Relaxed crystal structures

ReAsTe (Pmn21), relaxed in r2SCAN:
{"group": "Pmn2_1", "cell": {"a": 3.273, "b": 5.676, "c": 6.479}, "sites": [["Re", "2a", 0, 0.7659, 0.008], ["As", "2a", 0, 0.9469, 0.3542], ["Te", "2a", 0, 0.576, 0.6347]]}

NiSiAs (Pbca), relaxed in r2SCAN:
{"group": "Pbca", "cell": {"a": 5.849, "b": 5.898, "c": 10.18}, "sites": [["Ni", "8c", 0.0058, 0.1094, 0.1122], ["Si", "8c", 0.8513, 0.7567, 0.083], ["As", "8c", 0.1182, 0.4847, 0.1714]]}

ScMoAs (Pnma), relaxed in r2SCAN:
{"group": "Pnma", "cell": {"a": 6.959, "b": 3.594, "c": 8.205}, "sites": [["Sc", "4c", 0.0471, 0.25, 0.6647], ["Mo", "4c", 0.1291, 0.25, 0.0571], ["As", "4c", 0.7526, 0.25, 0.1428]]}

GeAsTe (P3m1), relaxed in r2SCAN:
{"group": "P3m1", "cell": {"a": 3.961, "c": 11.92}, "sites": [["Ge", "1a", 0, 0, 0], ["Te", "1b", "1/3", "2/3", 0.1261], ["Ge", "1c", "2/3", "1/3", 0.3612], ["Te", "1a", 0, 0, 0.4877], ["As", "1b", "1/3", "2/3", 0.7308], ["As", "1c", "2/3", "1/3", 0.8331]]}

IrGeAs (Pmn21), relaxed in r2SCAN:
{"group": "Pmn2_1", "cell": {"a": 2.947, "b": 5.544, "c": 6.263}, "sites": [["Ir", "2a", 0, 0.7558, 0], ["As", "2a", 0, 0.9144, 0.3728], ["Ge", "2a", 0, 0.5809, 0.639]]}

IrSnAs (P21/c), relaxed in HSE06:
{"group": "P2_1/c", "cell": {"a": 6.558, "b": 6.505, "c": 6.545, "beta": 125.08}, "sites": [["Ir", "4e", 0.2311, 0.0103, 0.2421], ["Sn", "4e", 0.3344, 0.6401, 0.1705], ["As", "4e", 0.1606, 0.1346, 0.8414]]}

IrSiAs (Pmn21), relaxed in r2SCAN:
{"group": "Pmn2_1", "cell": {"a": 2.903, "b": 5.459, "c": 6.166}, "sites": [["Ir", "2a", 0, 0.7406, 0.995], ["As", "2a", 0, 0.9092, 0.3766], ["Si", "2a", 0, 0.5785, 0.6374]]}

RhGeAs (Pmn21), relaxed in HSE06:
{"group": "Pmn2_1", "cell": {"a": 2.883, "b": 5.563, "c": 6.221}, "sites": [["Rh", "2a", 0, 0.7552, 0], ["As", "2a", 0, 0.9157, 0.3723], ["Ge", "2a", 0, 0.5806, 0.6384]]}

PtGeAs (P21/c), relaxed in HSE06:
{"group": "P2_1/c", "cell": {"a": 6.191, "b": 6.174, "c": 6.279, "beta": 115.93}, "sites": [["Pt", "4e", 0.234, -0.0005, 0.2163], ["As", "4e", 0.3369, 0.6241, 0.1343], ["Ge", "4e", 0.1633, 0.132, 0.8192]]}

NiAsP (Cc), relaxed in r2SCAN:
{"group": "Cc", "cell": {"a": 6.644, "b": 5.75, "c": 5.77, "beta": 118.19}, "sites": [["Ni", "4a", 0.25, 0.2373, 0.012], ["P", "4a", 0.2017, 0.891, 0.8391], ["As", "4a", 0.3021, 0.6122, 0.1739]]}
